Relaxed surfaces of Ba3SrMg2Te2O12 (R3m)

Miller indices refer to the conventional cell with roughly a = 5.7 Å, c = 28.0 Å. A slab's termination, or an adsorbate's site, needn't be the most stable one. Unless it was free, the lattice is the bulk crystal's, which may come from another functional.

A (11-20) slab (9 Ba, 6 Mg, 36 O, 3 Sr and 6 Te atoms), relaxed in r2SCAN:
60
Lattice="9.8983 0 0 -3.3046 9.3386 0 0 0 24.2789" pbc="T T F"
O 4.034 2.318 8.033
O 5.735 4.667 7.988
O 7.406 7.018 8.019
O 2.453 0.061 8.061
Ba 4.818 0.08 9.137
Ba 8.102 4.758 9.148
Te 4.909 3.494 9.162
Ba 5.065 6.903 9.165
Te -1.661 8.183 9.198
O -0.003 0.037 9.321
O 6.586 2.314 9.262
O 3.242 4.646 9.296
O -0.002 7.005 9.318
Sr 1.891 2.149 9.36
Mg 8.242 1.172 9.633
Mg 1.621 5.826 9.642
O 5.711 4.6 10.634
O 4.147 2.381 10.653
O -2.412 7.067 10.673
O -0.868 9.254 10.688
O -0.771 2.431 10.754
O 0.757 4.569 10.759
O 2.509 7.077 10.765
O 4.033 9.251 10.757
Mg 3.319 1.131 12.139
O 1.561 2.377 12.139
Ba 6.49 2.397 12.139
Te -0.012 3.51 12.139
O -1.565 4.649 12.139
Ba 3.369 4.608 12.139
Mg 6.598 5.837 12.139
Sr -0.168 7.116 12.139
O 4.855 7.058 12.139
Te 3.27 8.16 12.139
O 1.687 9.244 12.139
Ba -3.239 9.277 12.139
O -0.771 2.431 13.525
O 0.757 4.569 13.52
O 2.509 7.077 13.514
O 4.033 9.251 13.521
O 4.147 2.381 13.625
O 5.711 4.6 13.645
O -2.412 7.067 13.606
O -0.868 9.254 13.591
Mg 8.242 1.172 14.645
Mg 1.621 5.826 14.637
Sr 1.891 2.149 14.919
O -0.003 0.037 14.958
O 6.586 2.314 15.017
O 3.242 4.646 14.983
O -0.002 7.005 14.961
Ba 4.818 0.08 15.142
Te 4.909 3.494 15.116
Ba 8.102 4.758 15.131
Ba 5.065 6.903 15.114
Te -1.661 8.183 15.081
O 2.453 0.061 16.218
O 4.034 2.318 16.246
O 5.735 4.667 16.291
O 7.406 7.018 16.26

A (11-20) slab with OH added as an adsorbate (9 Ba, 1 H, 6 Mg, 37 O, 3 Sr and 6 Te atoms, net moment 1 μB), relaxed in r2SCAN with the first 36 atoms held:
62
Lattice="9.8983 0 0 -3.3046 9.3386 0 0 0 24.2789" pbc="T T F"
O 5.735 4.667 6.738
O 2.453 0.061 6.811
O 4.034 2.318 6.783
O 7.406 7.018 6.769
Ba 4.818 0.08 7.887
Te 4.909 3.494 7.912
Ba 8.102 4.758 7.898
Ba 5.065 6.903 7.915
Te -1.661 8.183 7.948
O 6.586 2.314 8.012
O 3.242 4.646 8.046
O -0.003 0.037 8.071
Sr 1.891 2.149 8.11
O -0.002 7.005 8.068
Mg 8.242 1.172 8.383
Mg 1.621 5.826 8.392
O 4.147 2.381 9.403
O 5.711 4.6 9.384
O -2.412 7.067 9.423
O -0.868 9.254 9.438
O -0.771 2.431 9.504
O 0.757 4.569 9.509
O 2.509 7.077 9.515
O 4.033 9.251 9.507
Mg 3.319 1.131 10.889
O 1.561 2.377 10.889
Ba 6.49 2.397 10.889
Te -0.012 3.51 10.889
O -1.565 4.649 10.889
Ba 3.369 4.608 10.889
Mg 6.598 5.837 10.889
Sr -0.168 7.116 10.889
O 4.855 7.058 10.889
Te 3.27 8.16 10.889
O 1.687 9.244 10.889
Ba -3.239 9.277 10.889
O -0.815 2.375 12.174
O 0.748 4.545 12.284
O -2.365 7.016 12.331
O 2.497 7.066 12.254
O 4.038 9.259 12.306
O 4.079 2.382 12.383
O 5.671 4.615 12.399
O -0.829 9.231 12.351
Mg 1.611 5.808 13.389
Mg 8.356 1.276 13.574
O -3.261 9.232 13.62
O 6.455 2.322 13.712
O 3.228 4.655 13.724
O 0.017 6.999 13.705
Ba 4.854 0.071 13.831
Sr 1.67 2.165 13.757
Te 4.857 3.494 13.829
Ba 5.07 6.917 13.834
Te -1.643 8.123 13.788
Ba 8.138 4.625 13.982
O -0.58 2.425 14.943
O 2.457 0.022 14.959
O 3.952 2.308 14.98
O -2.454 6.986 15.018
O 5.658 4.63 15.067
H -0.563 2.167 15.867

A (11-20) slab with OH added as an adsorbate (9 Ba, 1 H, 6 Mg, 37 O, 3 Sr and 6 Te atoms, net moment 1 μB), relaxed in r2SCAN with the first 36 atoms held:
62
Lattice="9.8983 0 0 -3.3046 9.3386 0 0 0 24.2789" pbc="T T F"
O 5.735 4.667 6.738
O 2.453 0.061 6.811
O 4.034 2.318 6.783
O 7.406 7.018 6.769
Ba 4.818 0.08 7.887
Te 4.909 3.494 7.912
Ba 8.102 4.758 7.898
Ba 5.065 6.903 7.915
Te -1.661 8.183 7.948
O 6.586 2.314 8.012
O 3.242 4.646 8.046
O -0.003 0.037 8.071
Sr 1.891 2.149 8.11
O -0.002 7.005 8.068
Mg 8.242 1.172 8.383
Mg 1.621 5.826 8.392
O 4.147 2.381 9.403
O 5.711 4.6 9.384
O -2.412 7.067 9.423
O -0.868 9.254 9.438
O -0.771 2.431 9.504
O 0.757 4.569 9.509
O 2.509 7.077 9.515
O 4.033 9.251 9.507
Mg 3.319 1.131 10.889
O 1.561 2.377 10.889
Ba 6.49 2.397 10.889
Te -0.012 3.51 10.889
O -1.565 4.649 10.889
Ba 3.369 4.608 10.889
Mg 6.598 5.837 10.889
Sr -0.168 7.116 10.889
O 4.855 7.058 10.889
Te 3.27 8.16 10.889
O 1.687 9.244 10.889
Ba -3.239 9.277 10.889
O 2.476 7.032 12.188
O -0.779 2.421 12.268
O 0.766 4.566 12.312
O -2.483 7.091 12.331
O 4.026 9.238 12.275
O -0.915 9.3 12.343
O 4.177 2.309 12.369
O 5.744 4.561 12.397
Mg 8.231 1.156 13.394
Sr 1.863 2.201 13.605
O 3.283 4.488 13.643
Mg 1.694 5.907 13.551
O -0.136 7.026 13.59
O 9.879 0.045 13.701
O 6.591 2.289 13.757
Te 4.93 3.43 13.822
Ba 8.117 4.771 13.847
Te -1.719 8.184 13.78
Ba 4.929 6.876 13.958
Ba 1.566 9.254 13.96
O 2.411 0.068 14.948
O 4.047 2.242 14.983
O 2.481 6.994 15.049
O 7.378 7.043 15.014
O 5.719 4.578 15.057
H 2.376 6.725 15.963

A (11-20) slab with OH added as an adsorbate (9 Ba, 1 H, 6 Mg, 37 O, 3 Sr and 6 Te atoms), relaxed in r2SCAN with the first 36 atoms held:
62
Lattice="9.8983 0 0 -3.3046 9.3386 0 0 0 24.2789" pbc="T T F"
O 5.735 4.667 6.738
O 2.453 0.061 6.811
O 4.034 2.318 6.783
O 7.406 7.018 6.769
Ba 4.818 0.08 7.887
Te 4.909 3.494 7.912
Ba 8.102 4.758 7.898
Ba 5.065 6.903 7.915
Te -1.661 8.183 7.948
O 6.586 2.314 8.012
O 3.242 4.646 8.046
O -0.003 0.037 8.071
Sr 1.891 2.149 8.11
O -0.002 7.005 8.068
Mg 8.242 1.172 8.383
Mg 1.621 5.826 8.392
O 4.147 2.381 9.403
O 5.711 4.6 9.384
O -2.412 7.067 9.423
O -0.868 9.254 9.438
O -0.771 2.431 9.504
O 0.757 4.569 9.509
O 2.509 7.077 9.515
O 4.033 9.251 9.507
Mg 3.319 1.131 10.889
O 1.561 2.377 10.889
Ba 6.49 2.397 10.889
Te -0.012 3.51 10.889
O -1.565 4.649 10.889
Ba 3.369 4.608 10.889
Mg 6.598 5.837 10.889
Sr -0.168 7.116 10.889
O 4.855 7.058 10.889
Te 3.27 8.16 10.889
O 1.687 9.244 10.889
Ba -3.239 9.277 10.889
O 4.062 9.293 12.198
O -0.775 2.42 12.306
O 0.764 4.581 12.258
O -2.362 7.052 12.343
O 2.517 7.086 12.262
O -0.803 9.236 12.315
O 4.105 2.417 12.365
O 5.676 4.653 12.366
Mg 1.631 5.841 13.383
O 0.149 0.046 13.618
Mg 8.191 1.07 13.564
Sr 1.857 2.143 13.632
O 6.521 2.444 13.67
O 3.232 4.669 13.72
O 0.022 7.002 13.701
Te 4.891 3.551 13.821
Ba 8.104 4.741 13.85
Te -1.596 8.186 13.791
Ba 4.971 0.096 13.989
Ba 5.032 7.044 13.957
O 2.517 0.062 14.955
O 4.019 2.375 14.98
O 5.713 4.71 15.03
O -2.431 7.04 15.003
O 4.124 9.309 15.058
H 7.627 0.173 15.974
